Relaxed structures: P42/mmc PtS(110) on I-42d CuBSe2(101)

3 cells of PtS(110) on 3 of CuBSe2(101), with [001] along [11-1]; the film is strained by +1.1% and −4.7% in the plane and +3.1% along its normal. The learned potential PET-MAD placed the film on the substrate, for up to three pairs of terminations. DFT then relaxed up to 6 Å on each side of the interface, with the rest of the substrate held and the rest of the film rigid, and the same atoms of each slab alone.

The interface (24 B, 24 Cu, 54 Pt, 54 S and 48 Se atoms), relaxed in r2SCAN+rVV10:
204
Lattice="-2.6367 5.4954 0 -13.1833 -5.4954 0 0 0 53.76" pbc="T T F"
Se -11.901 0.525 6.957
Se -6.628 0.525 6.957
Se -1.355 0.525 6.957
Se -14.73 -1.684 7.655
Se -9.457 -1.684 7.655
Se -4.183 -1.684 7.655
B -10.257 -3.503 7.84
B -7.62 1.992 7.84
B -2.347 1.992 7.84
B -10.555 -0.084 8.375
B -5.281 -0.084 8.375
B -2.645 5.412 8.375
Se -11.946 -3.863 8.77
Se -9.309 1.632 8.77
Se -4.036 1.632 8.77
Cu -13.241 -2.025 9.502
Cu -7.968 -2.025 9.502
Cu -5.331 3.471 9.502
Se -11.615 -0.426 10.129
Se -6.342 -0.426 10.129
Se -1.069 -0.426 10.129
Cu -10.543 -4.206 10.662
Cu -7.906 1.29 10.662
Cu -2.633 1.29 10.662
Se -14.504 -2.399 11.478
Se -9.231 -2.399 11.478
Se -6.594 3.096 11.478
B -10.549 -0.838 11.853
B -5.276 -0.838 11.853
B -2.639 4.658 11.853
Se -12.108 -4.635 12.421
Se -9.472 0.86 12.421
Se -4.198 0.86 12.421
B -13.183 -2.945 12.999
B -7.91 -2.945 12.999
B -5.273 2.55 12.999
Se -11.865 -1.372 13.364
Se -6.592 -1.372 13.364
Se -3.955 4.124 13.364
Cu -13.183 0.435 14.156
Cu -7.91 0.435 14.156
Cu -2.637 0.435 14.156
Se -8.985 -3.37 14.734
Se -6.348 2.125 14.734
Se -1.075 2.125 14.734
Cu -10.547 -1.68 15.313
Cu -5.273 -1.68 15.313
Cu -2.637 3.815 15.313
Se -14.502 0.127 16.105
Se -9.228 0.127 16.105
Se -3.955 0.127 16.105
B -13.183 -3.795 16.469
B -10.547 1.7 16.469
B -5.273 1.7 16.469
Se -12.108 -2.105 17.048
Se -6.835 -2.105 17.048
Se -4.198 3.39 17.048
B -13.183 -0.415 17.626
B -7.91 -0.415 17.626
B -2.637 -0.415 17.626
Se -11.865 1.158 17.991
Se -6.592 1.158 17.991
Se -1.318 1.158 17.991
Cu -10.547 -2.53 18.783
Cu -7.91 2.965 18.783
Cu -2.637 2.965 18.783
Se -14.276 -0.823 19.359
Se -8.977 -0.828 19.368
Se -3.709 -0.829 19.363
Cu -13.255 -4.681 19.967
Cu -10.576 0.834 19.979
Cu -5.331 0.814 19.975
Se -11.934 -2.836 20.613
Se -3.973 2.628 20.685
Se -9.23 2.662 20.724
B -7.914 -1.273 21.12
B -13.181 -1.222 21.085
B -5.271 4.216 21.089
Se -1.562 0.379 21.749
Se -12.074 0.386 21.757
Se -6.839 0.419 21.765
B -10.603 -3.408 22.061
B -2.707 2.101 22.233
B -7.911 2.177 22.251
Se -9.379 -1.728 22.532
Se -14.556 -1.82 22.608
Se -6.567 3.735 22.606
Cu -5.327 0.065 23.597
Se -11.707 -3.976 23.675
Cu -2.939 5.253 23.733
Se -3.702 1.786 23.991
Se -8.782 1.822 24.066
Cu -8.327 -2.85 24.272
Cu -13.222 -2.443 24.495
Cu -5.061 3.658 24.628
Cu -8.463 -0.342 24.928
Pt -2.004 0.697 25.41
Pt -10.705 -2.972 25.529
Pt -6.183 -1.525 25.452
S -6.658 3.479 26.217
S -2.673 5.336 26.195
S -5.602 0.519 26.319
S -14.303 -2.853 26.37
S -11.352 1.746 26.354
S -9.892 -1.064 26.514
Pt -12.611 -3.821 27.57
Pt -3.775 -0.205 27.574
Pt -7.121 1.655 27.574
Pt -2.844 3.545 27.569
Pt -8.136 -1.98 27.681
Pt -11.614 -0.083 27.654
S -13.461 0.757 28.782
S -8.924 2.605 28.789
S -4.617 4.425 28.791
S -12.089 -1.989 28.922
S -3.296 1.672 28.901
S -7.642 -0.121 28.95
Pt -10.34 -2.912 30.124
Pt -13.841 -1.072 30.116
Pt -5.901 -1.059 30.131
Pt -9.403 0.783 30.126
Pt -1.535 0.762 30.116
Pt -5.038 2.598 30.117
S -15.585 -0.151 31.32
S -11.191 1.68 31.32
S -6.796 3.512 31.32
S -14.266 -2.898 31.449
S -9.872 -1.066 31.449
S -5.477 0.766 31.449
Pt -12.506 -3.813 32.649
Pt -8.112 -1.981 32.649
Pt -11.632 -0.152 32.65
Pt -3.717 -0.149 32.649
Pt -7.237 1.679 32.65
Pt -2.843 3.511 32.65
S -13.388 0.764 33.854
S -8.994 2.596 33.854
S -4.599 4.428 33.854
S -12.069 -1.982 33.983
S -7.675 -0.15 33.983
S -3.28 1.682 33.983
Pt -10.309 -2.897 35.184
Pt -13.829 -1.068 35.184
Pt -5.915 -1.065 35.184
Pt -9.435 0.764 35.184
Pt -1.52 0.767 35.184
Pt -5.04 2.595 35.184
S -15.585 -0.151 36.389
S -11.191 1.68 36.389
S -6.796 3.512 36.389
S -14.266 -2.898 36.518
S -9.872 -1.066 36.518
S -5.477 0.766 36.518
Pt -12.506 -3.813 37.718
Pt -8.112 -1.981 37.718
Pt -11.632 -0.152 37.719
Pt -3.717 -0.149 37.718
Pt -7.237 1.679 37.719
Pt -2.843 3.511 37.719
S -13.388 0.764 38.923
S -8.994 2.596 38.923
S -4.599 4.428 38.923
S -12.069 -1.982 39.053
S -7.675 -0.15 39.053
S -3.28 1.682 39.053
Pt -10.309 -2.897 40.253
Pt -13.829 -1.068 40.254
Pt -5.915 -1.065 40.253
Pt -9.435 0.764 40.254
Pt -1.52 0.767 40.253
Pt -5.04 2.595 40.254
S -15.585 -0.151 41.458
S -11.191 1.68 41.458
S -6.796 3.512 41.458
S -14.266 -2.898 41.587
S -9.872 -1.066 41.587
S -5.477 0.766 41.587
Pt -12.484 -3.805 42.755
Pt -8.09 -1.974 42.755
Pt -11.611 -0.145 42.808
Pt -3.696 -0.142 42.755
Pt -7.217 1.687 42.808
Pt -2.822 3.519 42.808
S -13.411 0.749 43.978
S -9.017 2.58 43.978
S -4.622 4.412 43.978
S -12.027 -2.003 44.098
S -7.633 -0.171 44.098
S -3.238 1.661 44.098
Pt -13.939 -1.159 45.227
Pt -9.545 0.673 45.227
Pt -5.15 2.505 45.227
Pt -10.218 -2.952 45.349
Pt -5.823 -1.12 45.349
Pt -1.429 0.712 45.349
S -11.277 1.45 46.582
S -6.882 3.282 46.582
S -2.488 5.114 46.582
S -14.123 -2.964 46.718
S -9.729 -1.132 46.718
S -5.334 0.7 46.718
Pt -11.92 -0.675 46.813
Pt -7.526 1.157 46.813
Pt -3.131 2.988 46.813

The strained slab of P42/mmc PtS(110) alone (54 Pt and 54 S atoms), relaxed in r2SCAN+rVV10:
108
Lattice="-2.6367 5.4954 0 -13.1833 -5.4954 0 0 0 34.56" pbc="T T F"
Pt -10.527 -3.343 6.93
Pt -6.133 -1.511 6.929
Pt -1.738 0.321 6.93
S -15.358 -0.093 6.996
S -10.963 1.739 6.996
S -6.569 3.57 6.996
S -14.316 -3.05 7.112
S -9.922 -1.219 7.113
S -5.527 0.613 7.112
Pt -11.463 -0.094 8.36
Pt -7.068 1.738 8.36
Pt -2.674 3.57 8.36
Pt -12.582 -3.786 8.486
Pt -8.187 -1.954 8.486
Pt -3.793 -0.123 8.486
S -13.297 0.862 9.626
S -8.903 2.693 9.626
S -4.508 4.525 9.626
S -12.053 -1.885 9.737
S -7.658 -0.053 9.737
S -3.264 1.778 9.737
Pt -10.259 -2.781 10.929
Pt -5.865 -0.949 10.929
Pt -1.47 0.883 10.93
Pt -13.749 -0.94 10.966
Pt -9.355 0.892 10.966
Pt -4.96 2.724 10.966
S -15.537 -0.034 12.144
S -11.143 1.797 12.144
S -6.748 3.629 12.144
S -14.218 -2.781 12.273
S -9.824 -0.949 12.273
S -5.429 0.883 12.273
Pt -12.458 -3.696 13.473
Pt -8.064 -1.864 13.473
Pt -11.584 -0.035 13.474
Pt -3.669 -0.032 13.473
Pt -7.189 1.796 13.474
Pt -2.795 3.628 13.474
S -13.34 0.881 14.678
S -8.945 2.713 14.678
S -4.551 4.545 14.678
S -12.021 -1.865 14.807
S -7.626 -0.033 14.807
S -3.232 1.799 14.807
Pt -10.261 -2.78 16.008
Pt -13.781 -0.951 16.008
Pt -5.866 -0.948 16.008
Pt -9.386 0.881 16.008
Pt -1.472 0.884 16.008
Pt -4.992 2.712 16.008
S -15.537 -0.034 17.213
S -11.143 1.797 17.213
S -6.748 3.629 17.213
S -14.218 -2.781 17.342
S -9.824 -0.949 17.342
S -5.429 0.883 17.342
Pt -12.458 -3.696 18.542
Pt -8.064 -1.864 18.542
Pt -11.584 -0.035 18.543
Pt -3.669 -0.032 18.542
Pt -7.189 1.796 18.543
Pt -2.795 3.628 18.543
S -13.34 0.881 19.747
S -8.945 2.713 19.747
S -4.551 4.545 19.747
S -12.021 -1.865 19.877
S -7.626 -0.033 19.877
S -3.232 1.799 19.877
Pt -10.261 -2.78 21.077
Pt -13.781 -0.951 21.078
Pt -5.866 -0.948 21.077
Pt -9.386 0.881 21.078
Pt -1.472 0.884 21.077
Pt -4.992 2.712 21.078
S -15.537 -0.034 22.282
S -11.143 1.797 22.282
S -6.748 3.629 22.282
S -14.218 -2.781 22.411
S -9.824 -0.949 22.411
S -5.429 0.883 22.411
Pt -12.436 -3.688 23.579
Pt -8.042 -1.857 23.579
Pt -11.563 -0.028 23.632
Pt -3.647 -0.025 23.579
Pt -7.168 1.804 23.632
Pt -2.774 3.636 23.632
S -13.363 0.866 24.802
S -8.968 2.697 24.802
S -4.574 4.529 24.802
S -11.979 -1.886 24.922
S -7.585 -0.054 24.922
S -3.19 1.778 24.922
Pt -13.891 -1.042 26.051
Pt -9.496 0.79 26.051
Pt -5.102 2.622 26.051
Pt -10.169 -2.835 26.173
Pt -5.775 -1.003 26.173
Pt -1.381 0.829 26.173
S -15.623 -0.265 27.406
S -11.228 1.567 27.406
S -6.834 3.399 27.406
S -14.075 -2.847 27.542
S -9.681 -1.015 27.542
S -5.286 0.817 27.542
Pt -11.872 -0.558 27.637
Pt -7.477 1.274 27.637
Pt -3.083 3.106 27.637

The interface (24 B, 24 Cu, 54 Pt, 54 S and 48 Se atoms), relaxed in r2SCAN+rVV10:
204
Lattice="-2.6367 5.4954 0 -13.1833 -5.4954 0 0 0 53.76" pbc="T T F"
Se -11.225 -2.84 6.859
Se -8.588 2.655 6.859
Se -3.315 2.655 6.859
Cu -13.1 -3.973 7.129
Cu -10.464 1.523 7.129
Cu -5.19 1.523 7.129
Cu -12.933 -1.572 7.911
Cu -7.66 -1.572 7.911
Cu -5.023 3.924 7.911
Se -11.939 0.511 8.461
Se -6.666 0.511 8.461
Se -1.393 0.511 8.461
B -10.606 -3.339 8.76
B -7.97 2.156 8.76
B -2.696 2.156 8.76
Se -14.748 -1.676 9.388
Se -9.474 -1.676 9.388
Se -4.201 -1.676 9.388
B -13.181 -5.471 9.957
B -10.544 0.025 9.957
B -5.271 0.025 9.957
Se -11.88 -3.896 10.324
Se -9.243 1.599 10.324
Se -3.97 1.599 10.324
Cu -13.186 -2.085 11.114
Cu -7.912 -2.085 11.114
Cu -5.276 3.41 11.114
Se -11.621 -0.406 11.689
Se -6.348 -0.406 11.689
Se -1.075 -0.406 11.689
Cu -10.547 -4.21 12.264
Cu -7.91 1.285 12.264
Cu -2.637 1.285 12.264
Se -14.502 -2.403 13.055
Se -9.228 -2.403 13.055
Se -6.592 3.092 13.055
B -10.547 -0.83 13.42
B -5.273 -0.83 13.42
B -2.637 4.666 13.42
Se -12.108 -4.635 13.999
Se -9.472 0.86 13.999
Se -4.198 0.86 13.999
B -13.183 -2.945 14.577
B -7.91 -2.945 14.577
B -5.273 2.55 14.577
Se -11.865 -1.372 14.942
Se -6.592 -1.372 14.942
Se -3.955 4.124 14.942
Cu -13.183 0.435 15.734
Cu -7.91 0.435 15.734
Cu -2.637 0.435 15.734
Se -8.985 -3.37 16.312
Se -6.348 2.125 16.312
Se -1.075 2.125 16.312
Cu -10.547 -1.68 16.89
Cu -5.273 -1.68 16.89
Cu -2.637 3.815 16.89
Se -14.502 0.127 17.682
Se -9.228 0.127 17.682
Se -3.955 0.127 17.682
B -13.183 -3.795 18.047
B -10.547 1.7 18.047
B -5.273 1.7 18.047
Se -12.108 -2.105 18.625
Se -6.835 -2.105 18.625
Se -4.198 3.39 18.625
B -13.183 -0.41 19.175
B -7.909 -0.419 19.201
B -2.648 -0.423 19.209
Se -11.878 1.169 19.552
Se -6.622 1.185 19.556
Se -1.357 1.172 19.57
Cu -7.969 2.982 20.422
Cu -2.694 2.989 20.416
Cu -10.595 -2.565 20.492
Se -14.235 -0.815 20.887
Se -8.955 -0.876 20.95
Se -3.706 -0.85 20.953
Cu -10.487 0.814 21.418
Cu -5.21 0.861 21.399
Cu -13.312 -4.773 21.518
Se -12.043 -2.924 22.324
Se -9.307 2.607 22.366
Se -4.068 2.69 22.353
B -13.121 -1.152 22.618
B -7.901 -1.208 22.739
B -5.291 4.312 22.764
B -10.287 -3.213 23.109
Se -6.689 0.409 23.166
Se -12.001 0.479 23.2
Se -1.582 0.513 23.39
B -7.731 2.14 23.562
B -2.552 2.334 23.643
Se -14.701 -1.392 23.872
Se -9.321 -1.865 24.205
Se -4.149 -1.662 24.161
Pt -11.337 -0.636 25.335
Pt -7.075 1.603 25.512
Pt -2.278 2.607 25.713
S -4.271 3.732 26.243
S -13.26 0.153 26.331
S -12.025 -2.572 26.384
S -7.686 -0.431 26.442
S -9.142 2.198 26.372
S -3.413 0.829 26.538
Pt -5.03 2.045 27.643
Pt -10.349 -3.49 27.65
Pt -13.732 -1.659 27.677
Pt -6.077 -1.498 27.694
Pt -1.542 0.031 27.673
Pt -9.443 0.333 27.688
S -6.871 3.018 28.821
S -2.337 4.784 28.848
S -11.233 1.16 28.881
S -9.916 -1.584 28.953
S -5.535 0.283 29.033
S -1.151 1.975 28.973
Pt -12.548 -4.362 30.184
Pt -8.168 -2.497 30.181
Pt -11.667 -0.674 30.185
Pt -3.765 -0.661 30.175
Pt -7.274 1.194 30.206
Pt -2.866 2.976 30.179
S -13.433 0.247 31.384
S -9.038 2.079 31.384
S -4.644 3.911 31.384
S -12.115 -2.502 31.513
S -7.72 -0.67 31.513
S -3.326 1.162 31.513
Pt -10.355 -3.415 32.714
Pt -13.875 -1.587 32.713
Pt -5.961 -1.584 32.714
Pt -9.48 0.245 32.713
Pt -1.566 0.248 32.714
Pt -5.086 2.077 32.713
S -11.235 1.163 33.919
S -6.841 2.995 33.919
S -2.447 4.827 33.919
S -9.918 -1.586 34.048
S -5.523 0.246 34.048
S -1.129 2.078 34.048
Pt -12.552 -4.331 35.249
Pt -8.158 -2.499 35.249
Pt -11.678 -0.671 35.248
Pt -3.763 -0.668 35.249
Pt -7.283 1.161 35.248
Pt -2.889 2.993 35.248
S -13.433 0.247 36.453
S -9.038 2.079 36.453
S -4.644 3.911 36.453
S -12.115 -2.502 36.582
S -7.72 -0.67 36.582
S -3.326 1.162 36.582
Pt -10.355 -3.415 37.783
Pt -13.875 -1.587 37.782
Pt -5.961 -1.584 37.783
Pt -9.48 0.245 37.782
Pt -1.566 0.248 37.783
Pt -5.086 2.077 37.782
S -11.235 1.163 38.988
S -6.841 2.995 38.988
S -2.447 4.827 38.988
S -9.918 -1.586 39.117
S -5.523 0.246 39.117
S -1.129 2.078 39.117
Pt -12.552 -4.331 40.318
Pt -8.158 -2.499 40.318
Pt -11.678 -0.671 40.317
Pt -3.763 -0.668 40.318
Pt -7.283 1.161 40.317
Pt -2.889 2.993 40.317
S -13.433 0.247 41.522
S -9.038 2.079 41.522
S -4.644 3.911 41.522
S -12.115 -2.502 41.651
S -7.72 -0.67 41.651
S -3.326 1.162 41.651
Pt -13.897 -1.594 42.819
Pt -9.502 0.238 42.819
Pt -5.108 2.07 42.819
Pt -10.376 -3.423 42.873
Pt -5.981 -1.591 42.873
Pt -1.587 0.241 42.873
S -11.212 1.179 44.043
S -6.818 3.011 44.043
S -2.423 4.843 44.043
S -9.96 -1.565 44.162
S -5.565 0.267 44.162
S -1.171 2.098 44.162
Pt -12.442 -4.241 45.291
Pt -8.048 -2.409 45.291
Pt -3.653 -0.577 45.291
Pt -11.769 -0.616 45.413
Pt -7.375 1.216 45.413
Pt -2.98 3.048 45.413
S -13.347 0.478 46.646
S -8.952 2.309 46.646
S -4.558 4.141 46.646
S -12.258 -2.435 46.782
S -7.863 -0.604 46.782
S -3.469 1.228 46.782
Pt -10.066 -2.893 46.877
Pt -5.672 -1.061 46.877
Pt -1.278 0.771 46.877
